Relaxed structures from a DFT study of the step H(g) + Cl* → HCl(g) (at a surface Ge atom next to Si) on Cl-covered Si(001)-2×1

They can include metastable forms, forms that only their symmetry keeps from distorting, and reference structures, such as a clean host or a free molecule. Many lattices were held, and may come from another functional. Learned potentials proposed many of the starting structures, and made any amorphous part.

A slab (16 Cl, 1 Ge, 32 H and 111 Si atoms), relaxed in rev-vdW-DF2 with the first 64 atoms held:
160
Lattice="15.3748 0 0 0 15.3748 0 0 0 21" pbc="T T F"
H 1.922 0.789 4.75
H 5.766 0.789 4.75
H 9.609 0.789 4.75
H 13.453 0.789 4.75
H 1.922 3.055 4.75
H 5.766 3.055 4.75
H 9.609 3.055 4.75
H 13.453 3.055 4.75
H 1.922 4.633 4.75
H 5.766 4.633 4.75
H 9.609 4.633 4.75
H 13.453 4.633 4.75
H 1.922 6.899 4.75
H 5.766 6.899 4.75
H 9.609 6.899 4.75
H 13.453 6.899 4.75
H 1.922 8.476 4.75
H 5.766 8.476 4.75
H 9.609 8.476 4.75
H 13.453 8.476 4.75
H 1.922 10.742 4.75
H 5.766 10.742 4.75
H 9.609 10.742 4.75
H 13.453 10.742 4.75
H 1.922 12.32 4.75
H 5.766 12.32 4.75
H 9.609 12.32 4.75
H 13.453 12.32 4.75
H 1.922 14.586 4.75
H 5.766 14.586 4.75
H 9.609 14.586 4.75
H 13.453 14.586 4.75
Si 1.922 1.922 5.718
Si 5.766 1.922 5.718
Si 9.609 1.922 5.718
Si 13.453 1.922 5.718
Si 1.922 5.766 5.718
Si 5.766 5.766 5.718
Si 9.609 5.766 5.718
Si 13.453 5.766 5.718
Si 1.922 9.609 5.718
Si 5.766 9.609 5.718
Si 9.609 9.609 5.718
Si 13.453 9.609 5.718
Si 1.922 13.453 5.718
Si 5.766 13.453 5.718
Si 9.609 13.453 5.718
Si 13.453 13.453 5.718
Si 0 1.922 7.077
Si 3.844 1.922 7.077
Si 7.687 1.922 7.077
Si 11.531 1.922 7.077
Si 0 5.766 7.077
Si 3.844 5.766 7.077
Si 7.687 5.766 7.077
Si 11.531 5.766 7.077
Si 0 9.609 7.077
Si 3.844 9.609 7.077
Si 7.687 9.609 7.077
Si 11.531 9.609 7.077
Si 0 13.453 7.077
Si 3.844 13.453 7.077
Si 7.687 13.453 7.077
Si 11.531 13.453 7.077
Si 3.873 0 8.444
Si 7.657 0 8.444
Si 11.562 0 8.444
Si 15.345 0 8.444
Si 3.872 3.843 8.443
Si 7.659 3.844 8.445
Si 11.562 3.843 8.444
Si 15.346 3.843 8.443
Si 3.874 7.687 8.445
Si 7.657 7.687 8.445
Si 11.558 7.687 8.447
Si 15.344 7.687 8.445
Si 3.872 11.532 8.443
Si 7.659 11.531 8.445
Si 11.562 11.531 8.444
Si 15.346 11.532 8.443
Si 1.922 0 9.735
Si 9.61 0 9.734
Si 1.922 3.844 9.735
Si 9.612 3.844 9.736
Si 1.921 7.687 9.736
Si 9.606 7.687 9.741
Si 1.922 11.531 9.735
Si 9.612 11.531 9.736
Si 5.765 0 9.884
Si 13.453 0 9.885
Si 5.764 3.841 9.882
Si 13.454 3.842 9.883
Si 5.766 7.687 9.887
Si 13.451 7.687 9.886
Si 5.764 11.534 9.882
Si 13.454 11.533 9.883
Si 1.922 1.922 11.068
Si 9.61 1.921 11.067
Si 1.921 5.765 11.068
Si 9.608 5.763 11.073
Si 1.921 9.609 11.068
Si 9.608 9.611 11.073
Si 1.922 13.453 11.068
Si 9.61 13.453 11.067
Si 5.764 1.921 11.289
Si 13.454 1.921 11.289
Si 5.759 5.761 11.286
Si 13.454 5.762 11.287
Si 5.759 9.614 11.286
Si 13.454 9.613 11.287
Si 5.764 13.454 11.289
Si 13.454 13.453 11.289
Si 7.766 5.727 12.548
Si 7.766 9.647 12.548
Si 0.088 1.921 12.554
Si 3.755 1.922 12.555
Si 7.775 1.914 12.551
Si 11.444 1.921 12.554
Si 0.087 5.765 12.554
Si 3.753 5.765 12.555
Si 11.447 5.759 12.556
Si 0.087 9.609 12.554
Si 3.753 9.61 12.555
Si 11.448 9.616 12.556
Si 0.088 13.453 12.554
Si 3.755 13.453 12.555
Si 7.776 13.46 12.552
Si 11.444 13.454 12.554
Si 0.709 0 13.775
Si 3.135 0 13.775
Si 8.397 0 13.774
Si 10.823 0 13.775
Si 0.708 3.843 13.775
Si 3.134 3.843 13.776
Si 8.395 3.825 13.781
Si 10.822 3.839 13.779
Si 0.709 7.687 13.774
Si 3.135 7.687 13.776
Ge 8.41 7.687 13.789
Si 10.883 7.687 13.788
Si 0.708 11.531 13.775
Si 3.134 11.532 13.776
Si 8.396 11.549 13.781
Si 10.822 11.535 13.779
Cl 3.848 0.002 15.722
Cl 7.681 -0.001 15.72
Cl 11.535 0.001 15.722
Cl 15.371 -0.001 15.722
Cl 3.847 3.844 15.722
Cl 7.678 3.832 15.723
Cl 11.536 3.843 15.725
Cl 15.368 3.842 15.722
Cl 0.005 7.686 15.723
Cl 3.844 7.688 15.722
Cl 11.612 7.687 15.724
Cl 3.846 11.533 15.723
Cl 7.681 11.541 15.724
Cl 11.537 11.532 15.725
Cl 15.368 11.53 15.722
Cl 7.665 7.686 15.842

A slab (16 Cl, 1 Ge, 32 H and 111 Si atoms), relaxed in PBEsol with the first 64 atoms held:
160
Lattice="15.3748 0 0 0 15.3748 0 0 0 21" pbc="T T F"
H 1.922 0.789 4.75
H 5.766 0.789 4.75
H 9.609 0.789 4.75
H 13.453 0.789 4.75
H 1.922 3.055 4.75
H 5.766 3.055 4.75
H 9.609 3.055 4.75
H 13.453 3.055 4.75
H 1.922 4.633 4.75
H 5.766 4.633 4.75
H 9.609 4.633 4.75
H 13.453 4.633 4.75
H 1.922 6.899 4.75
H 5.766 6.899 4.75
H 9.609 6.899 4.75
H 13.453 6.899 4.75
H 1.922 8.476 4.75
H 5.766 8.476 4.75
H 9.609 8.476 4.75
H 13.453 8.476 4.75
H 1.922 10.742 4.75
H 5.766 10.742 4.75
H 9.609 10.742 4.75
H 13.453 10.742 4.75
H 1.922 12.32 4.75
H 5.766 12.32 4.75
H 9.609 12.32 4.75
H 13.453 12.32 4.75
H 1.922 14.586 4.75
H 5.766 14.586 4.75
H 9.609 14.586 4.75
H 13.453 14.586 4.75
Si 1.922 1.922 5.718
Si 5.766 1.922 5.718
Si 9.609 1.922 5.718
Si 13.453 1.922 5.718
Si 1.922 5.766 5.718
Si 5.766 5.766 5.718
Si 9.609 5.766 5.718
Si 13.453 5.766 5.718
Si 1.922 9.609 5.718
Si 5.766 9.609 5.718
Si 9.609 9.609 5.718
Si 13.453 9.609 5.718
Si 1.922 13.453 5.718
Si 5.766 13.453 5.718
Si 9.609 13.453 5.718
Si 13.453 13.453 5.718
Si 0 1.922 7.077
Si 3.844 1.922 7.077
Si 7.687 1.922 7.077
Si 11.531 1.922 7.077
Si 0 5.766 7.077
Si 3.844 5.766 7.077
Si 7.687 5.766 7.077
Si 11.531 5.766 7.077
Si 0 9.609 7.077
Si 3.844 9.609 7.077
Si 7.687 9.609 7.077
Si 11.531 9.609 7.077
Si 0 13.453 7.077
Si 3.844 13.453 7.077
Si 7.687 13.453 7.077
Si 11.531 13.453 7.077
Si 3.875 0 8.433
Si 7.656 0 8.433
Si 11.563 0 8.432
Si 15.343 0 8.433
Si 3.874 3.843 8.432
Si 7.657 3.844 8.434
Si 11.564 3.843 8.432
Si 15.344 3.843 8.432
Si 3.876 7.687 8.434
Si 7.656 7.687 8.434
Si 11.56 7.687 8.436
Si 15.342 7.687 8.433
Si 3.874 11.532 8.432
Si 7.657 11.531 8.434
Si 11.564 11.531 8.432
Si 15.344 11.532 8.432
Si 1.922 0 9.712
Si 9.61 0 9.711
Si 1.922 3.844 9.712
Si 9.612 3.843 9.712
Si 1.921 7.687 9.712
Si 9.606 7.687 9.719
Si 1.922 11.531 9.712
Si 9.612 11.531 9.712
Si 5.765 0 9.866
Si 13.453 0 9.867
Si 5.764 3.841 9.864
Si 13.454 3.842 9.865
Si 5.766 7.687 9.869
Si 13.451 7.687 9.868
Si 5.764 11.534 9.864
Si 13.454 11.533 9.865
Si 1.922 1.922 11.035
Si 9.61 1.921 11.035
Si 1.921 5.765 11.036
Si 9.608 5.762 11.041
Si 1.921 9.61 11.035
Si 9.608 9.612 11.041
Si 1.922 13.453 11.036
Si 9.61 13.453 11.035
Si 5.764 1.921 11.261
Si 13.453 1.921 11.261
Si 5.759 5.761 11.259
Si 13.454 5.762 11.259
Si 5.759 9.613 11.259
Si 13.454 9.612 11.259
Si 5.764 13.454 11.261
Si 13.453 13.453 11.261
Si 0.091 1.921 12.512
Si 3.752 1.922 12.513
Si 7.778 1.915 12.511
Si 11.44 1.921 12.512
Si 7.769 5.728 12.509
Si 0.09 5.765 12.513
Si 3.75 5.765 12.514
Si 11.444 5.759 12.515
Si 0.091 9.609 12.513
Si 3.75 9.61 12.514
Si 7.769 9.646 12.508
Si 11.444 9.616 12.516
Si 0.091 13.453 12.513
Si 3.752 13.453 12.514
Si 7.778 13.46 12.511
Si 11.44 13.454 12.512
Si 0.714 0 13.723
Si 3.128 0 13.723
Si 8.403 0 13.722
Si 10.817 0 13.723
Si 0.713 3.843 13.723
Si 3.127 3.843 13.724
Si 8.401 3.825 13.73
Si 10.816 3.839 13.727
Si 0.715 7.687 13.722
Si 3.129 7.688 13.724
Ge 8.416 7.688 13.731
Si 10.872 7.687 13.735
Si 0.713 11.531 13.723
Si 3.127 11.532 13.724
Si 8.402 11.549 13.73
Si 10.816 11.536 13.727
Cl 0.021 0 15.664
Cl 3.82 0.002 15.666
Cl 7.709 -0.001 15.663
Cl 11.51 0 15.664
Cl 0.019 3.843 15.664
Cl 3.818 3.844 15.667
Cl 7.708 3.829 15.67
Cl 11.509 3.839 15.669
Cl 0.029 7.687 15.666
Cl 3.818 7.689 15.665
Cl 11.571 7.687 15.67
Cl 0.019 11.531 15.664
Cl 3.817 11.533 15.667
Cl 7.708 11.543 15.669
Cl 11.509 11.538 15.669
Cl 7.697 7.688 15.776
